Relaxed structures from a DFT study of EtSH adsorbed on β-Si3N4(0001) with 6.0 NH2 and 6.0 NH per nm²

They can include metastable forms and reference structures, such as a clean host or a free molecule. Learned potentials proposed many of the starting structures, and made any amorphous part.

A slab (C2H51N69SSi45), relaxed in r2SCAN+rVV10 with the first 60 atoms held:
168
Lattice="13.1581 0 0 -6.5791 11.3953 0 0 0 30" pbc="T T F"
H 10.907 0.976 5
H 6.859 1.361 5
H 1.971 1.461 5
H 4.328 4.775 5
H 0.28 5.159 5
H 8.55 5.26 5
H -2.251 8.573 5
H 6.859 8.957 5
H 1.971 9.058 5
H 4.546 1.866 5.36
H -0.657 2.727 5.36
H 9.268 3.005 5.359
H -2.033 5.664 5.36
H 5.922 6.525 5.36
H 2.689 6.803 5.359
H 4.546 9.463 5.36
H -0.657 10.323 5.36
H -3.89 10.602 5.359
N 8.772 0 6.197
Si 10.487 0.212 6.197
Si 7.731 1.379 6.197
Si 1.52 2.207 6.197
N -0.203 2.392 6.197
N 4.609 2.426 6.197
N 8.752 2.779 6.197
N 2.193 3.798 6.197
Si 3.908 4.011 6.197
Si 1.152 5.177 6.197
Si 8.099 6.006 6.197
N -1.97 6.225 6.197
N 6.376 6.191 6.197
N 2.173 6.577 6.197
N -4.386 7.597 6.197
Si -2.672 7.809 6.197
Si 7.731 8.975 6.197
Si 1.52 9.804 6.197
N -0.203 9.989 6.197
N 4.609 10.023 6.197
N -4.406 10.375 6.197
N 4.386 0 7.649
N 10.985 1.02 7.649
N 1.97 1.372 7.649
N 6.782 1.406 7.649
Si 5.059 1.591 7.649
Si -1.152 2.42 7.649
Si 9.251 3.586 7.649
N -2.193 3.799 7.649
N 4.406 4.818 7.649
N 0.203 5.205 7.649
N 8.549 5.171 7.649
Si -1.52 5.389 7.649
Si 5.427 6.218 7.649
Si 2.672 7.384 7.649
N 4.386 7.597 7.649
N -2.173 8.617 7.649
N 1.97 8.969 7.649
N 6.782 9.003 7.649
Si 5.059 9.188 7.649
Si -1.152 10.017 7.649
Si -3.908 11.183 7.649
N 8.772 0 9.131
Si 10.493 0.2 9.102
Si 7.738 1.39 9.102
Si 1.505 2.208 9.101
N -0.219 2.392 9.094
N 4.617 2.413 9.095
N 8.759 2.792 9.095
N 2.193 3.798 9.13
Si 3.914 3.999 9.103
Si 1.159 5.189 9.102
Si 8.085 6.006 9.102
N -1.962 6.212 9.095
N 6.36 6.191 9.095
N 2.181 6.591 9.095
N -4.386 7.597 9.132
Si -2.665 7.797 9.101
Si 7.738 8.987 9.102
Si 1.506 9.804 9.102
N -0.219 9.989 9.095
N 4.618 10.01 9.095
N -4.398 10.389 9.095
N 10.99 1.002 10.556
N 1.951 1.376 10.554
N 6.795 1.419 10.556
Si 5.076 1.588 10.557
Si -1.164 2.408 10.556
Si 9.246 3.602 10.556
N -2.193 3.798 10.647
N 4.411 4.802 10.556
N 0.216 5.218 10.557
N 8.531 5.175 10.557
Si -1.503 5.384 10.556
Si 5.416 6.207 10.556
Si 2.667 7.399 10.558
N 4.386 7.597 10.649
N -2.167 8.6 10.557
N 1.951 8.972 10.557
N 6.795 9.015 10.557
Si 5.075 9.184 10.557
Si -1.163 10.006 10.557
Si -3.912 11.199 10.557
N 4.386 0.001 10.653
N -0.159 2.42 11.937
N 4.563 2.454 11.937
N 8.754 2.725 11.938
N -2.018 6.247 11.938
N 6.421 6.218 11.938
N 2.174 6.523 11.94
N -0.157 10.018 11.94
N 4.564 10.05 11.939
N -4.404 10.317 11.937
Si 10.477 0.227 12.02
Si 7.724 1.363 12.019
Si 1.536 2.211 12.016
Si 3.898 4.028 12.021
Si 1.145 5.16 12.02
Si 8.115 6.005 12.02
Si -2.682 7.82 12.015
Si 7.723 8.957 12.02
Si 1.539 9.806 12.02
N 8.773 0 12.183
N 2.194 3.798 12.179
N -4.386 7.595 12.186
H 4.143 1.822 12.617
H 9.51 2.682 12.621
H -0.497 3.097 12.62
H -2.437 5.614 12.619
H 2.93 6.476 12.623
H 6.077 6.888 12.625
H 4.148 9.416 12.622
H -3.652 10.274 12.623
H -0.489 10.706 12.616
N 10.916 1.13 13.427
N 6.722 1.295 13.426
N 2.091 1.37 13.417
N 4.336 4.924 13.433
N 0.145 5.085 13.428
N 8.674 5.173 13.43
N -2.228 8.716 13.43
N 6.725 8.892 13.431
N 2.098 8.975 13.428
H -1.24 8.911 13.528
H 1.751 0.428 13.553
H 11.895 1.338 13.564
H 6.076 2.059 13.569
H 8.358 4.223 13.562
H 5.319 5.116 13.56
H -0.522 5.829 13.569
H 1.794 8.021 13.564
H 6.057 9.637 13.564
H 10.48 0.815 14.282
H 7.222 1.095 14.282
H 2.089 1.902 14.277
H 3.93 4.554 14.282
H 0.64 4.859 14.28
H 8.595 5.708 14.284
H -2.602 8.316 14.28
H 7.219 8.677 14.285
H 2.046 9.51 14.283
H 4.216 0.093 14.524
C 4.247 0.106 15.613
H -3.589 9.774 15.86
H -1.402 11.016 15.916
H -4.466 11.309 15.903
S 4.349 1.878 16.028
C -3.545 10.81 16.205
H -3.507 10.804 17.296
H 4.393 1.735 17.363

A slab (C2H51N69SSi45), relaxed in r2SCAN+rVV10 with the first 60 atoms held:
168
Lattice="13.1581 0 0 -6.5791 11.3953 0 0 0 30" pbc="T T F"
H 10.907 0.976 5
H 6.859 1.361 5
H 1.971 1.461 5
H 4.328 4.775 5
H 0.28 5.159 5
H 8.55 5.26 5
H -2.251 8.573 5
H 6.859 8.957 5
H 1.971 9.058 5
H 4.546 1.866 5.36
H -0.657 2.727 5.36
H 9.268 3.005 5.359
H -2.033 5.664 5.36
H 5.922 6.525 5.36
H 2.689 6.803 5.359
H 4.546 9.463 5.36
H -0.657 10.323 5.36
H -3.89 10.602 5.359
N 8.772 0 6.197
Si 10.487 0.212 6.197
Si 7.731 1.379 6.197
Si 1.52 2.207 6.197
N -0.203 2.392 6.197
N 4.609 2.426 6.197
N 8.752 2.779 6.197
N 2.193 3.798 6.197
Si 3.908 4.011 6.197
Si 1.152 5.177 6.197
Si 8.099 6.006 6.197
N -1.97 6.225 6.197
N 6.376 6.191 6.197
N 2.173 6.577 6.197
N -4.386 7.597 6.197
Si -2.672 7.809 6.197
Si 7.731 8.975 6.197
Si 1.52 9.804 6.197
N -0.203 9.989 6.197
N 4.609 10.023 6.197
N -4.406 10.375 6.197
N 4.386 0 7.649
N 10.985 1.02 7.649
N 1.97 1.372 7.649
N 6.782 1.406 7.649
Si 5.059 1.591 7.649
Si -1.152 2.42 7.649
Si 9.251 3.586 7.649
N -2.193 3.799 7.649
N 4.406 4.818 7.649
N 0.203 5.205 7.649
N 8.549 5.171 7.649
Si -1.52 5.389 7.649
Si 5.427 6.218 7.649
Si 2.672 7.384 7.649
N 4.386 7.597 7.649
N -2.173 8.617 7.649
N 1.97 8.969 7.649
N 6.782 9.003 7.649
Si 5.059 9.188 7.649
Si -1.152 10.017 7.649
Si -3.908 11.183 7.649
N 8.773 0 9.13
Si 10.493 0.2 9.102
Si 7.738 1.39 9.102
Si 1.506 2.208 9.102
N -0.219 2.392 9.095
N 4.616 2.413 9.095
N 8.758 2.793 9.095
N 2.192 3.798 9.132
Si 3.913 3.999 9.103
Si 1.159 5.189 9.103
Si 8.084 6.007 9.102
N -1.962 6.212 9.094
N 6.359 6.189 9.096
N 2.182 6.59 9.095
N -4.387 7.597 9.131
Si -2.666 7.797 9.101
Si 7.738 8.987 9.103
Si 1.507 9.805 9.102
N -0.218 9.988 9.094
N 4.618 10.01 9.095
N -4.398 10.389 9.095
N 10.991 1.003 10.555
N 1.951 1.374 10.559
N 6.795 1.418 10.555
Si 5.077 1.586 10.556
Si -1.168 2.411 10.553
Si 9.243 3.603 10.556
N 10.961 3.801 10.645
N 4.409 4.8 10.559
N 0.215 5.221 10.557
N 8.53 5.177 10.557
Si -1.505 5.386 10.556
Si 5.415 6.205 10.558
Si 2.669 7.4 10.557
N 4.387 7.597 10.649
N -2.168 8.599 10.555
N 1.954 8.973 10.555
N 6.797 9.02 10.559
Si 5.076 9.184 10.558
Si -1.161 10.003 10.556
Si -3.909 11.197 10.556
N -2.191 11.394 10.65
N -0.163 2.434 11.934
N 4.559 2.451 11.935
N 8.75 2.727 11.938
N -2.017 6.249 11.939
N 6.421 6.218 11.939
N 2.176 6.525 11.939
N -0.155 10.014 11.937
N 4.565 10.051 11.939
N -4.395 10.319 11.941
Si 10.477 0.228 12.019
Si 7.723 1.363 12.019
Si 1.529 2.217 12.011
Si 3.896 4.025 12.025
Si 1.144 5.165 12.021
Si 8.115 6.007 12.022
Si -2.681 7.822 12.017
Si 7.725 8.96 12.022
Si 1.54 9.805 12.019
N 8.773 -0.001 12.178
N 2.19 3.8 12.182
N -4.385 7.597 12.184
H 4.188 1.818 12.639
H 9.503 2.687 12.624
H -0.5 3.118 12.611
H -2.439 5.616 12.619
H 2.931 6.48 12.623
H 6.075 6.884 12.629
H 4.149 9.419 12.623
H -3.627 10.254 12.61
H -0.491 10.698 12.615
N 10.915 1.133 13.424
N 6.73 1.278 13.43
N 2.03 1.365 13.444
N 4.335 4.921 13.435
N 0.145 5.092 13.43
N 8.678 5.177 13.429
N -2.236 8.728 13.423
N 6.728 8.897 13.432
N 2.101 8.977 13.428
H 1.745 0.392 13.454
H 11.892 1.347 13.557
H 6.083 2.029 13.62
H 8.357 4.23 13.57
H 5.318 5.106 13.576
H -0.527 5.834 13.562
H 1.793 8.026 13.569
H -1.251 8.912 13.553
H 6.058 9.639 13.568
H 10.482 0.821 14.282
H 7.234 1.039 14.273
H 1.691 1.826 14.281
H 3.905 4.586 14.286
H 0.645 4.889 14.284
H 8.615 5.715 14.283
H -2.667 8.401 14.276
H 7.217 8.674 14.287
H 2.055 9.515 14.281
H 3.708 1.758 14.887
H -1.411 11.072 15.169
H -3.856 10.688 15.478
S 4.411 1.777 16.043
C -1.903 11.368 16.098
C -3.176 10.574 16.325
H -2.946 9.51 16.434
H -1.196 11.215 16.916
H -3.691 10.908 17.227

A slab (C2H51N69SSi45), relaxed in r2SCAN+rVV10 with the first 60 atoms held:
168
Lattice="13.1581 0 0 -6.5791 11.3953 0 0 0 30" pbc="T T F"
H 10.907 0.976 5
H 6.859 1.361 5
H 1.971 1.461 5
H 4.328 4.775 5
H 0.28 5.159 5
H 8.55 5.26 5
H -2.251 8.573 5
H 6.859 8.957 5
H 1.971 9.058 5
H 4.546 1.866 5.36
H -0.657 2.727 5.36
H 9.268 3.005 5.359
H -2.033 5.664 5.36
H 5.922 6.525 5.36
H 2.689 6.803 5.359
H 4.546 9.463 5.36
H -0.657 10.323 5.36
H -3.89 10.602 5.359
N 8.772 0 6.197
Si 10.487 0.212 6.197
Si 7.731 1.379 6.197
Si 1.52 2.207 6.197
N -0.203 2.392 6.197
N 4.609 2.426 6.197
N 8.752 2.779 6.197
N 2.193 3.798 6.197
Si 3.908 4.011 6.197
Si 1.152 5.177 6.197
Si 8.099 6.006 6.197
N -1.97 6.225 6.197
N 6.376 6.191 6.197
N 2.173 6.577 6.197
N -4.386 7.597 6.197
Si -2.672 7.809 6.197
Si 7.731 8.975 6.197
Si 1.52 9.804 6.197
N -0.203 9.989 6.197
N 4.609 10.023 6.197
N -4.406 10.375 6.197
N 4.386 0 7.649
N 10.985 1.02 7.649
N 1.97 1.372 7.649
N 6.782 1.406 7.649
Si 5.059 1.591 7.649
Si -1.152 2.42 7.649
Si 9.251 3.586 7.649
N -2.193 3.799 7.649
N 4.406 4.818 7.649
N 0.203 5.205 7.649
N 8.549 5.171 7.649
Si -1.52 5.389 7.649
Si 5.427 6.218 7.649
Si 2.672 7.384 7.649
N 4.386 7.597 7.649
N -2.173 8.617 7.649
N 1.97 8.969 7.649
N 6.782 9.003 7.649
Si 5.059 9.188 7.649
Si -1.152 10.017 7.649
Si -3.908 11.183 7.649
N 8.771 0 9.131
Si 10.493 0.201 9.103
Si 7.738 1.39 9.102
Si 1.506 2.207 9.102
N -0.219 2.391 9.095
N 4.616 2.413 9.094
N 8.76 2.792 9.094
N 2.192 3.798 9.132
Si 3.913 3.999 9.102
Si 1.159 5.189 9.102
Si 8.084 6.006 9.102
N -1.962 6.212 9.095
N 6.359 6.19 9.095
N 2.18 6.591 9.095
N -4.386 7.597 9.132
Si -2.665 7.797 9.101
Si 7.738 8.987 9.102
Si 1.506 9.804 9.103
N -0.219 9.988 9.095
N 4.617 10.01 9.095
N -4.398 10.389 9.095
N 4.387 -0.001 10.65
N 10.99 1.002 10.557
N 1.952 1.375 10.557
N 6.794 1.422 10.556
Si 5.074 1.587 10.555
Si -1.163 2.406 10.557
Si 9.249 3.602 10.554
N -2.191 3.798 10.645
N 4.41 4.801 10.556
N 0.216 5.218 10.556
N 8.53 5.174 10.556
Si -1.504 5.384 10.555
Si 5.414 6.207 10.557
Si 2.665 7.402 10.558
N 4.385 7.598 10.65
N -2.167 8.598 10.557
N 1.948 8.974 10.559
N 6.795 9.017 10.557
Si 5.074 9.185 10.557
Si -1.162 10.004 10.557
Si -3.912 11.197 10.557
N -0.159 2.416 11.94
N 4.553 2.45 11.935
N 8.763 2.725 11.935
N -2.021 6.246 11.937
N 6.419 6.217 11.939
N 2.173 6.521 11.938
N -0.158 10.021 11.942
N 4.564 10.051 11.939
N -4.403 10.319 11.939
Si 10.477 0.229 12.023
Si 7.727 1.368 12.017
Si 1.536 2.207 12.02
Si 3.894 4.025 12.019
Si 1.142 5.16 12.02
Si 8.113 6.004 12.019
Si -2.687 7.818 12.014
Si 7.722 8.959 12.02
Si 1.54 9.808 12.026
N 8.772 0.003 12.184
N 2.19 3.797 12.185
N 8.768 7.594 12.183
H 4.133 1.817 12.615
H 9.521 2.676 12.615
H -0.501 3.088 12.625
H -2.441 5.612 12.616
H 2.928 6.48 12.622
H 6.08 6.894 12.621
H 4.146 9.417 12.619
H -3.65 10.279 12.624
H -0.493 10.721 12.604
N 10.907 1.127 13.434
N 6.721 1.328 13.423
N 2.098 1.373 13.429
N 4.337 4.923 13.428
N 0.14 5.091 13.427
N 8.676 5.173 13.427
N -2.233 8.712 13.428
N 6.722 8.89 13.428
N 2.104 8.975 13.425
H 6.044 2.077 13.488
H -1.242 8.882 13.527
H 1.776 0.425 13.56
H 11.884 1.325 13.591
H 8.372 4.218 13.557
H 5.317 5.128 13.561
H -0.53 5.835 13.557
H 1.81 8.023 13.577
H 6.052 9.633 13.565
H 10.443 0.826 14.281
H 7.24 1.239 14.289
H 2.025 1.909 14.282
H 3.906 4.601 14.283
H 0.635 4.883 14.283
H 8.601 5.704 14.283
H -2.625 8.337 14.282
H 7.214 8.669 14.283
H 2.157 9.502 14.285
H -0.24 10.29 14.765
H 5.139 0.859 15.707
C -0.348 10.4 15.844
H -2.452 10.811 15.77
C -1.544 11.272 16.168
H -0.438 9.401 16.273
S 1.257 11.106 16.343
H 4.916 0.006 17.245
H 1.025 11.159 17.665

A slab (C2H51N69SSi45), relaxed in r2SCAN+rVV10 with the first 60 atoms held:
168
Lattice="13.1581 0 0 -6.5791 11.3953 0 0 0 30" pbc="T T F"
H 10.907 0.976 5
H 6.859 1.361 5
H 1.971 1.461 5
H 4.328 4.775 5
H 0.28 5.159 5
H 8.55 5.26 5
H -2.251 8.573 5
H 6.859 8.957 5
H 1.971 9.058 5
H 4.546 1.866 5.36
H -0.657 2.727 5.36
H 9.268 3.005 5.359
H -2.033 5.664 5.36
H 5.922 6.525 5.36
H 2.689 6.803 5.359
H 4.546 9.463 5.36
H -0.657 10.323 5.36
H -3.89 10.602 5.359
N 8.772 0 6.197
Si 10.487 0.212 6.197
Si 7.731 1.379 6.197
Si 1.52 2.207 6.197
N -0.203 2.392 6.197
N 4.609 2.426 6.197
N 8.752 2.779 6.197
N 2.193 3.798 6.197
Si 3.908 4.011 6.197
Si 1.152 5.177 6.197
Si 8.099 6.006 6.197
N -1.97 6.225 6.197
N 6.376 6.191 6.197
N 2.173 6.577 6.197
N -4.386 7.597 6.197
Si -2.672 7.809 6.197
Si 7.731 8.975 6.197
Si 1.52 9.804 6.197
N -0.203 9.989 6.197
N 4.609 10.023 6.197
N -4.406 10.375 6.197
N 4.386 0 7.649
N 10.985 1.02 7.649
N 1.97 1.372 7.649
N 6.782 1.406 7.649
Si 5.059 1.591 7.649
Si -1.152 2.42 7.649
Si 9.251 3.586 7.649
N -2.193 3.799 7.649
N 4.406 4.818 7.649
N 0.203 5.205 7.649
N 8.549 5.171 7.649
Si -1.52 5.389 7.649
Si 5.427 6.218 7.649
Si 2.672 7.384 7.649
N 4.386 7.597 7.649
N -2.173 8.617 7.649
N 1.97 8.969 7.649
N 6.782 9.003 7.649
Si 5.059 9.188 7.649
Si -1.152 10.017 7.649
Si -3.908 11.183 7.649
Si 10.493 0.199 9.101
Si 7.74 1.389 9.1
Si 1.506 2.207 9.106
N -0.219 2.391 9.092
N 4.617 2.413 9.097
N 8.758 2.793 9.094
N 2.193 3.798 9.128
Si 3.912 3.999 9.102
Si 1.159 5.188 9.102
Si 8.085 6.007 9.102
N -1.961 6.212 9.096
N 6.36 6.19 9.095
N 2.181 6.59 9.095
N -4.386 7.598 9.132
Si -2.664 7.797 9.101
Si 7.739 8.989 9.102
Si 1.507 9.804 9.102
N -0.219 9.989 9.095
N 4.618 10.009 9.095
N -4.397 10.391 9.098
N 2.193 11.393 9.128
Si -1.167 2.409 10.55
N 10.985 1.004 10.553
N 1.949 1.38 10.563
N 6.798 1.413 10.555
Si 5.079 1.586 10.554
Si 9.246 3.604 10.554
N -2.195 3.801 10.643
N 4.409 4.799 10.557
N 0.218 5.218 10.556
N 8.531 5.177 10.557
Si -1.501 5.385 10.557
Si 5.415 6.204 10.557
Si 2.667 7.397 10.558
N -2.168 8.601 10.557
N 1.953 8.972 10.556
N 6.796 9.016 10.557
Si 5.075 9.182 10.557
Si -1.162 10.006 10.556
Si -3.916 11.205 10.56
N 4.386 0.001 10.659
N 4.386 7.595 10.651
N -0.167 2.416 11.925
N 4.581 2.462 11.936
N 8.754 2.729 11.937
N 6.422 6.214 11.939
N -2.013 6.251 11.94
N 2.169 6.522 11.939
N -0.153 10.019 11.937
N 4.565 10.05 11.937
N -4.401 10.315 11.941
Si 10.482 0.229 12.02
Si 7.731 1.363 12.015
Si 1.522 2.213 12.038
Si 3.896 4.027 12.022
Si 1.143 5.155 12.024
Si 8.116 6.004 12.022
Si -2.682 7.819 12.014
Si 7.72 8.955 12.021
Si 1.543 9.805 12.019
N 8.776 0 12.181
N 2.197 3.796 12.176
N -4.385 7.595 12.19
H 9.511 2.685 12.619
H -0.525 3.051 12.635
H -2.42 5.616 12.626
H 2.921 6.484 12.627
H 6.075 6.884 12.624
H 4.155 9.419 12.624
H -3.632 10.243 12.606
H -0.486 10.703 12.614
H 4.32 1.826 12.681
N 10.922 1.125 13.43
N 6.74 1.297 13.434
N 4.335 4.916 13.435
N 0.15 5.077 13.43
N 8.678 5.175 13.431
N -2.22 8.726 13.425
N 6.717 8.884 13.425
N 2.098 8.974 13.428
H 1.759 0.403 13.507
N 1.871 1.408 13.513
H -1.226 8.898 13.517
H 11.904 1.307 13.59
H 6.146 2.089 13.632
H 8.37 4.223 13.568
H 5.314 5.114 13.584
H -0.501 5.824 13.615
H 1.785 8.023 13.563
H 6.058 9.634 13.575
H 2.68 1.671 14.057
H 10.465 0.817 14.277
H 7.241 1.017 14.268
H 3.881 4.611 14.285
H 0.607 4.747 14.268
H 8.615 5.711 14.285
H -2.589 8.334 14.282
H 7.189 8.625 14.278
H 2.033 9.509 14.283
H -2.28 11.007 14.536
H -4.179 9.625 15.362
S 4.49 0.405 15.611
H 2.126 0.607 16.044
C -4.007 9.921 16.399
C -3.652 11.394 16.465
H -3.206 9.301 16.805
H -4.922 9.723 16.963
H 3.085 0.32 17.497
